Relaxed structures: amorphous Zn58Sn31Mg11 oxide

A learned potential made each cell by melting and quenching, and DFT then relaxed it at 0 K.

A cell of the glass, with its volume free (Mg5O56Sn13Zn25), relaxed in r2SCAN+rVV10:
99
Lattice="10.6745 0 0 0 10.6745 0 0 0 10.6745" pbc="T T T"
Zn 4.914 1.823 0.52
Zn 0.855 5.82 0.549
Sn 0.702 9.362 0.505
O 2.383 10.363 0.64
O 6.531 0.658 0.743
O 4.803 8.896 0.769
Zn 8.095 10.147 0.847
Zn 10.299 2.159 0.892
O 8.774 3.327 0.987
O 5.903 3.411 1.15
O 8.241 6.15 1.339
Zn 4.591 4.791 1.351
O 1.226 7.673 1.388
Sn 3.517 7.484 1.524
Zn 7.34 2.111 1.82
O 9.104 0.911 1.928
O 2.847 5.609 1.929
O 5.302 6.53 2.02
Zn 5.63 10.102 2.08
O 4.157 1.143 2.242
O 0.159 5.243 2.284
O 7.35 9.064 2.29
O 1.121 1.812 2.518
Sn 9 4.593 2.465
Sn 2.454 0.147 2.572
Sn 7.124 7.129 2.685
O 0.52 9.929 2.777
O 3.219 8.884 3.024
Zn 10.604 7.936 3.064
Zn 1.665 5.521 3.521
Sn 10.164 0.986 3.613
O 7.549 5.233 3.744
O 6.589 2.396 3.754
Zn 2.151 2.747 3.844
O 9.523 3.121 3.906
O 8.923 7.618 3.86
O 5.663 10.373 4.018
O 4.016 3.314 4.167
Zn 5.916 4.209 4.162
Sn 4.82 1.425 4.307
O 1.152 7.23 4.396
O 2.818 0.705 4.488
O 6.333 7.639 4.456
Mg 7.299 9.42 4.473
O 8.676 0.263 4.799
Sn 2.863 8.196 4.877
O 1.554 4.18 4.981
O 3.64 6.333 5.009
Zn 7.889 2.099 5.094
Zn 8.541 6.37 5.286
O 0.376 1.607 5.371
Mg 3.433 4.474 5.746
Sn 10.436 3.603 5.819
O 5.481 4.729 6.015
Sn 5.403 6.824 6.01
Zn 1.769 0.435 6.133
O 4.339 8.63 6.112
O 10.094 5.616 6.226
Zn 0.355 7.435 6.239
O 1.691 9.133 6.249
O 4.903 1.352 6.332
O 8.502 3.252 6.453
O 7.063 9.535 6.576
O 7.287 6.464 6.763
Zn 5.27 10.202 6.801
Zn 8.805 10.432 6.753
O 9.613 8.511 7.141
Zn 7.05 4.53 7.322
O 3.276 3.889 7.684
O 1.856 6.598 7.721
Zn 7.721 8.099 7.692
O 0.276 3.522 7.815
O 2.02 1.036 7.929
Mg 4.752 2.47 7.913
O 4.716 6.866 7.981
Mg 2.616 8.473 7.962
O 9.206 0.882 8.18
Zn 0.153 5.46 8.227
Mg 8.543 2.697 8.399
O 6.524 2.824 8.441
O 4.295 9.611 8.604
Zn 0.235 0.405 8.696
Sn 1.886 2.844 8.934
Sn 3.312 5.623 8.887
Zn 10.154 8.258 8.939
O 8.14 4.663 9.051
O 1.18 9.338 9.167
Zn 3.12 0.165 9.528
O 7.149 7.86 9.545
Sn 5.183 8.098 9.627
O 3.747 2.022 9.662
O 10.284 6.522 9.754
O 1.817 4.641 9.918
Zn 6.495 4.005 10.016
O 0.703 1.736 10.135
O 4.844 5.128 10.069
Zn 8.326 6.24 10.095
O 3.264 7.344 10.115
O 9.541 9.385 10.546

A cell of the glass, with its volume free (Mg4O57Sn14Zn25), relaxed in r2SCAN+rVV10:
100
Lattice="10.6669 0 0 0 10.6669 0 0 0 10.6669" pbc="T T T"
Zn 9.029 5.796 0.046
O 1.265 7.081 0.142
O 3.518 9.856 0.054
Zn 10.19 8.392 0.154
O 8.73 9.912 0.334
Zn 10.463 3.365 0.355
Mg 6.514 3.585 0.399
Sn 5.605 6.306 0.523
Mg 10.239 0.447 0.634
Sn 4.525 0.918 0.761
O 1.695 3.713 0.973
O 3.911 5.29 1.326
Zn 2.009 5.766 1.292
Sn 2.066 9.652 1.446
O 9.199 7.278 1.481
Zn 7.676 8.788 1.48
O 5.289 2.632 1.607
O 9.252 4.509 1.565
O 5.961 7.933 1.588
O 6.515 4.937 1.806
O 2.701 0.926 1.887
O 10.502 1.875 1.892
O 5.37 10.549 2.356
O 2.891 8.212 2.479
O 0.384 9.898 2.497
Sn 1.561 2.509 2.642
Zn 7.847 3.757 2.93
Sn 9.855 6.01 2.89
Zn 4.732 8.739 2.9
Sn 4.756 4.261 2.969
O 1.112 5.618 3.036
O 8.041 9.822 3.143
Mg 9.829 0.664 3.406
O 8.16 1.914 3.631
Sn 6.619 0.584 3.733
O 3.141 3.153 3.688
Zn 2.541 6.736 3.8
O 4.211 5.898 3.997
O 9.086 4.696 4.299
Zn 0.903 9.307 4.279
O 0.466 2.049 4.382
O 6.311 4.241 4.353
O 9.905 7.409 4.351
O 5.255 1.698 4.595
O 7.217 7.131 4.798
Zn 3.413 1.426 4.891
O 4.621 8.824 4.855
Sn 8.492 8.81 4.879
O 9.999 10.204 5.083
Zn 9.418 2.814 5.172
Zn 5.286 7.024 5.151
O 1.704 7.788 5.211
O 2.383 10.434 5.217
O 7.026 10.202 5.445
Sn 7.615 5.314 5.643
Zn 5.76 2.969 5.935
Zn 0.231 6.601 5.855
Zn 0.967 1.028 6.018
Sn 3.157 8.771 6.273
O 7.681 3.396 6.358
O 2.583 2.136 6.649
O 4.026 6.975 6.733
O 9.121 5.908 6.925
O 8.736 8.596 6.873
O 10.114 2.588 7.041
O 1.086 5.322 7.013
Zn 2.563 3.998 7.073
O 4.611 4.007 7.212
O 6.55 6.04 7.303
O 5.559 1.367 7.367
Sn 6.734 10.434 7.374
Zn 10.451 9.025 7.611
Zn 10.13 4.369 7.686
O 0.867 10.608 7.704
Zn 3.597 1.133 7.939
O 1.618 8.068 7.917
O 3.801 9.836 7.918
Zn 8.223 2.575 8.006
O 8.36 0.566 8.108
Sn 4.685 5.813 8.21
Sn 7.957 7.253 8.204
O 6.51 8.743 8.339
Zn 10.369 1.166 8.44
Zn 5.448 2.83 8.745
O 2.784 5.097 8.944
Sn 1.148 6.363 8.939
O 9.842 7.593 9.034
Zn 2.127 9.666 9.06
O 7.216 2.636 9.614
O 10.412 4.909 9.557
Mg 4.986 9.126 9.573
O 4.611 7.208 9.687
O 3.825 2.067 9.771
O 5.323 4.622 9.843
O 9.784 1.866 10.031
O 7.397 6.475 10.011
Zn 7.773 0.693 10.081
O 5.914 0.138 10.179
Zn 3.319 3.878 10.456
O 0.848 9.87 10.507

A cell of the glass, with its volume free (Mg5O56Sn13Zn25), relaxed in r2SCAN+rVV10:
99
Lattice="10.7067 0 0 0 10.7067 0 0 0 10.7067" pbc="T T T"
Sn 5.228 3.199 0.021
O 6.614 6.719 0.122
Sn 8.185 10.556 0.057
Zn 8.303 6.092 0.333
O 10.178 6.118 0.296
O 2.639 0.15 0.505
O 0.437 3.312 0.562
O 3.306 2.843 0.832
Zn 2.42 8.939 0.796
O 6.379 1.867 0.926
Mg 8.191 2.518 0.983
O 2.458 5.554 0.951
O 4.247 8.171 1.055
Zn 4.251 6.261 1.156
O 6.971 9.548 1.277
O 8.294 4.361 1.372
Zn 10.107 8.021 1.441
O 5.249 4.611 1.519
O 8.802 0.867 1.899
Sn 10.247 4.727 1.907
Mg 2.898 1.282 2.042
O 1.197 8.351 2.13
Mg 2.937 4.423 2.581
O 9.34 6.491 2.586
Zn 5.904 1.654 2.735
Zn 6.809 4.751 2.684
O 4.425 0.518 3.037
Zn 7.73 10.067 3.003
O 1.055 5.018 3.173
O 1.248 0.682 3.318
Zn 10.128 1.439 3.257
O 3.661 6.207 3.304
Zn 1.731 6.905 3.351
O 9.317 9.025 3.351
O 9.651 3.313 3.573
Zn 0.555 9.487 3.635
O 3.093 2.844 3.715
O 6.402 3.175 3.836
O 6.268 8.867 3.819
O 6.871 6.198 4.005
Sn 5.071 7.339 4.091
Sn 8.688 7.286 4.284
O 6.989 0.572 4.49
O 3.754 8.888 4.639
Sn 5.11 10.357 4.727
Mg 8.031 2.579 4.819
Mg 0.108 4.436 4.847
O 0.922 7.97 4.812
Sn 2.295 1.448 4.926
Zn 4.763 3.03 4.869
O 9.352 1.02 5.354
O 9.564 5.981 5.544
O 4.149 1.23 5.722
O 0.936 2.542 5.922
O 5.044 6.661 5.95
O 8.216 8.38 5.926
Zn 2.322 8.895 5.929
O 1.515 5.125 6.026
O 1.494 10.656 6.065
Zn 6.42 5.157 6.191
Sn 7.947 10.376 6.23
O 7.708 3.724 6.403
O 4.558 4.148 6.424
Zn 3.31 5.766 6.375
Zn 0.639 6.864 6.461
O 5.961 9.728 6.552
Sn 10.685 1.005 6.962
O 2.531 7.414 7.108
Zn 5.87 7.913 7.239
Zn 8.75 6.9 7.284
O 7.102 1.195 7.374
Zn 1.042 3.901 7.463
O 9.421 10.304 7.642
O 7.022 6.326 7.716
O 9.99 2.76 7.988
Zn 4.144 3.201 7.96
O 10.344 7.491 8.048
Zn 5.538 0.212 8.184
Sn 7.934 2.803 8.162
O 3.691 10.153 8.313
O 2.283 2.698 8.735
Zn 3.137 8.266 8.687
O 0.771 0.559 8.907
O 1.302 5.104 8.909
O 4.958 7.671 8.99
Zn 10.632 9.272 8.963
O 4.715 1.789 9.217
Zn 5.875 5.765 9.2
Sn 2.783 0.802 9.381
O 6.764 9.892 9.422
O 6.863 3.853 9.482
O 4.25 4.57 9.511
Zn 0.637 6.734 9.577
O 1.589 8.41 9.809
Zn 10.59 2.093 9.855
O 8.649 1.658 9.96
Sn 2.228 4.134 10.331
Sn 5.829 8.553 10.633
O 9.607 9.21 10.659

A cell of the glass, with its volume free (Mg5O56Sn13Zn25), relaxed in r2SCAN+rVV10:
99
Lattice="10.5579 0 0 0 10.5579 0 0 0 10.5579" pbc="T T T"
O 5.215 5.619 0.027
O 0.217 7.117 0.115
Zn 9.505 1.313 0.344
Zn 6.919 4.431 0.323
O 2.42 4.67 0.252
O 6.534 7.98 0.485
O 1.484 9.919 0.527
Zn 7.027 10.025 0.468
Zn 4.874 1.846 0.635
O 3.168 7.255 0.745
O 9.064 9.969 0.769
O 6.715 1.462 1.103
Zn 0.922 3.678 1.27
Sn 3.759 5.471 1.566
Zn 2.15 0.811 1.707
Mg 9.804 6.679 1.688
Zn 2.119 8.545 1.839
O 9.168 1.948 2.15
O 7.414 4.83 2.14
O 3.946 1.121 2.24
O 4.631 3.792 2.222
O 10.462 4.977 2.289
O 6.279 9.806 2.367
Zn 9.921 9.616 2.524
Zn 8.911 3.779 2.626
Sn 6.554 7.861 2.588
O 0.437 7.993 2.691
O 5.158 6.355 2.821
Sn 7.375 1.049 2.916
O 1.738 3.019 2.893
O 8.432 7.445 2.909
O 0.91 0.245 3.08
O 2.519 5.911 3.356
Mg 3.538 2.63 3.471
Sn 6.067 4.546 3.565
O 3.135 8.964 3.56
Zn 4.574 10.32 3.558
O 8.788 10.529 3.883
Zn 10.31 1.511 4.011
O 6.951 2.751 4.016
Sn 0.952 4.527 3.99
Mg 3.948 7.281 4.163
Zn 1.026 7.347 4.347
O 9.78 3.382 4.422
O 5.814 8.101 4.526
Zn 1.643 9.93 4.641
O 6.216 0.4 4.673
Zn 8.73 6.8 4.734
O 4.71 3.839 4.937
O 3.717 1.354 4.986
O 7.179 5.505 5.052
O 10.439 5.958 5.185
Zn 7.751 9.888 5.386
Sn 5.564 2.055 5.646
O 0.545 0.778 5.749
Zn 8.368 3.801 5.748
O 1.905 4.157 5.672
O 1.379 8.395 5.897
O 4.13 6.676 6.023
O 8.001 8.074 6.086
Mg 3.598 4.779 6.283
Sn 6.184 7.049 6.301
Zn 2.488 1.206 6.41
O 6.946 3.043 6.784
Zn 0.481 4.761 6.796
O 8.323 0.443 6.991
O 9.694 3.434 7.23
Mg 2.985 8.005 7.159
Zn 0.123 8.629 7.392
O 3.079 10.08 7.406
O 5.258 1.296 7.466
Sn 10.128 1.371 7.466
O 1.515 2.002 7.846
O 6.634 5.848 7.896
O 5.797 8.342 7.909
O 3.719 3.873 7.992
Zn 7.766 9.292 8.038
Zn 4.976 10.124 8.165
Sn 6.985 1.835 8.446
O 1.027 4.968 8.636
O 3.603 6.644 8.65
O 9.156 8.08 8.552
O 0.235 10.344 8.601
Zn 5.275 4.679 8.728
O 1.621 8.216 8.651
Zn 8.224 6.453 8.881
O 8.872 1.951 9.168
Sn 2.281 3.216 9.205
O 6.777 10.52 9.202
Zn 9.701 3.867 9.253
Sn 2.285 10.247 9.279
O 6.034 3.094 9.728
Sn 1.829 6.515 9.722
Sn 4.933 7.587 9.852
O 4.131 9.452 9.87
O 3.121 1.568 10.113
O 8.593 5.114 10.143
Zn 10.194 8.92 10.128
O 0.497 2.713 10.296

A cell of the glass, with its volume free (Mg5O58Sn14Zn25), relaxed in r2SCAN+rVV10:
102
Lattice="10.7183 0 0 0 10.7183 0 0 0 10.7183" pbc="T T T"
O 3.303 8.514 0.04
O 10.186 0.261 0.197
O 2.18 0.418 0.201
Sn 6.129 3.232 0.192
Zn 5.226 8.256 0.192
Zn 8.652 5.166 0.317
Zn 3.278 5.094 0.443
Zn 9.118 1.807 0.903
O 10.124 3.601 1.01
O 0.924 8.239 1.034
Zn 2.583 1.972 1.377
O 4.689 4.155 1.398
O 7.189 4.618 1.396
Zn 5.52 0.434 1.527
O 9.21 6.572 1.481
Zn 8.15 8.167 1.49
Zn 0.678 10.471 1.55
O 6.195 7.731 1.726
O 6.518 2.085 1.816
Zn 0.38 6.43 1.925
Mg 5.646 5.835 2.01
O 3.374 6.454 2.06
Sn 2.685 8.342 2.066
O 3.996 1.295 2.408
O 1.085 1.592 2.728
O 9.018 1.939 2.923
Mg 7.645 3.436 2.914
O 1.103 4.807 2.886
Mg 4.92 2.903 3.028
O 1.565 9.748 3.049
Sn 10.651 3.224 3.219
O 6.2 10.357 3.221
O 4.085 8.868 3.314
Zn 8.885 6.348 3.472
O 8.137 8.244 3.61
Zn 2.746 5.49 3.681
Sn 6.079 8.338 3.688
O 10.668 7.268 3.753
Zn 4.308 0.018 3.889
Mg 7.462 0.974 3.902
O 9.007 4.456 3.941
O 6.04 6.318 3.913
O 3.979 4.134 4.246
O 6.463 2.675 4.364
Sn 1.464 0.395 4.552
Zn 9.71 8.807 4.646
O 3.249 1.067 5.078
O 0.882 2.653 5.155
Zn 5.209 5.323 5.297
O 10.438 10.525 5.278
Zn 2.876 2.966 5.355
Zn 0.618 6.577 5.397
O 2.546 6.457 5.452
O 7.646 0.017 5.588
O 5.303 8.882 5.571
Zn 8.374 4.213 5.794
O 2.123 9.406 5.885
Zn 5.786 2.739 6.198
O 10.167 5.207 6.436
O 10.181 7.908 6.452
Sn 3.505 8.133 6.542
Zn 9.138 0.73 6.561
O 6.591 4.544 6.552
Sn 6.103 10.278 6.805
O 9.017 2.668 6.856
Zn 0.212 3.384 6.912
O 3.912 3.554 6.893
O 4.697 6.462 6.909
Mg 0.599 9.359 7.1
Zn 2.877 5.431 7.325
O 5.64 1.335 7.43
Sn 9.597 6.534 7.833
O 7.656 6.784 7.81
O 4.43 9.429 7.947
O 2.246 7.212 8.007
O 10.156 10.672 8.073
O 1.617 4.111 8.17
O 7.381 9.831 8.246
Sn 5.96 5.588 8.283
O 2.555 1.237 8.409
Zn 8.459 2.982 8.687
Sn 3.445 3.027 8.794
O 1.649 9.608 8.92
O 10.512 2.496 9.131
O 10.283 7.824 9.23
Zn 7.214 8.146 9.151
O 6.977 4.19 9.326
O 4.187 4.879 9.257
O 9.606 5.053 9.303
Sn 0.768 0.785 9.382
Sn 3.549 10.424 9.493
Zn 9.399 9.586 9.557
Zn 6.951 0.237 9.783
O 5.929 6.9 9.802
Sn 1.528 7.744 9.822
O 4.745 2.062 9.987
Sn 0.563 4.128 10.049
O 7.766 1.9 10.198
O 5.278 10.234 10.567
O 2.292 3.259 10.666
O 1.46 5.865 10.666
O 7.911 9.262 10.696

A cell of the glass, with its volume free (Mg5O56Sn13Zn25), relaxed in r2SCAN+rVV10:
99
Lattice="10.649 0 0 0 10.649 0 0 0 10.649" pbc="T T T"
Zn 8.181 0.324 0.195
O 7.559 2.437 0.169
Sn 8.762 7.682 0.458
O 3.631 9.679 0.642
Sn 0.979 5.812 0.684
O 2.359 7.316 0.667
Zn 0.503 10.172 1.024
Sn 6.365 5.643 1.055
Mg 3.188 1.004 1.176
O 9.367 9.458 1.173
O 1.22 1.335 1.292
O 2.341 4.56 1.486
O 5.097 1.406 1.582
O 6.367 9.219 1.697
O 7.777 6.847 2.001
O 7.925 0.74 2.129
Sn 8.071 2.752 2.173
O 9.892 3.387 2.173
Zn 3.117 8.525 2.233
O 4.971 6.307 2.312
O 6.726 4.158 2.469
O 0.077 6.137 2.471
O 1.264 9.294 2.696
Sn 6.098 0.202 2.902
Zn 0.533 2.101 2.936
Zn 3.379 5.424 2.917
Zn 5.583 7.887 3.131
Mg 9.009 9.816 3.073
O 2.668 7.119 3.533
O 4.519 9.594 3.524
Zn 10.259 4.619 3.664
Sn 0.756 7.547 3.736
O 2.628 1.234 3.887
Zn 8.138 6.791 3.924
O 10.165 0.579 3.962
O 9.551 8.201 4.033
Zn 5.852 3.337 4.192
O 4.021 4.113 4.174
O 7.97 2.485 4.274
Zn 1.246 10.49 4.279
O 5.444 1.378 4.399
O 0.922 3.384 4.373
O 7.541 10.125 4.417
O 6.412 7.296 4.778
O 9.05 5.411 4.95
Sn 3.973 0.158 5.106
Sn 2.718 2.985 5.069
Sn 8.767 0.926 5.417
O 0.754 7.089 5.749
O 2.384 9.624 5.66
O 6.301 4.238 5.837
Zn 5.376 5.958 5.832
Zn 6.907 8.862 5.824
Zn 8.233 3.899 5.881
O 3.487 1.635 6.44
O 3.625 6.618 6.442
Zn 9.546 6.634 6.423
O 9.557 2.442 6.491
O 5.157 9.801 6.469
Zn 0.771 8.889 6.623
O 2.296 3.992 6.812
O 10.159 10.266 6.834
Zn 3.735 8.47 6.87
O 7.587 0.567 7.059
O 8.268 7.979 7.105
Zn 0.372 3.413 7.238
Sn 1.916 5.977 7.298
O 10.613 5.351 7.611
Mg 5.741 0.689 7.652
Zn 6.194 4.125 7.839
O 5.909 6.046 7.818
O 1.739 7.926 8.032
O 8.121 3.916 8.109
Mg 8.599 9.74 8.084
Mg 3.151 2.543 8.198
Zn 8.505 2.082 8.318
Zn 0.36 0.492 8.409
O 5.303 2.501 8.368
O 1.186 2.194 8.568
Zn 7.311 7.037 8.582
O 4.198 8.626 8.877
Zn 4.484 6.455 9.008
O 2.808 5.509 9.13
Zn 9.359 4.89 9.246
O 9.22 0.61 9.29
O 5.989 0.279 9.674
O 7.641 8.765 9.724
Sn 2.396 8.591 9.823
O 1.162 10.084 9.842
O 7.965 5.961 10.194
O 3.441 2.297 10.253
O 0.187 4.296 10.311
O 10.481 7.14 10.316
Sn 5.574 2.24 10.409
Zn 0.97 2.572 10.49
O 5.564 7.131 10.495
Sn 5.529 9.136 10.485
Zn 3.411 4.287 10.595
O 5.359 4.309 10.553
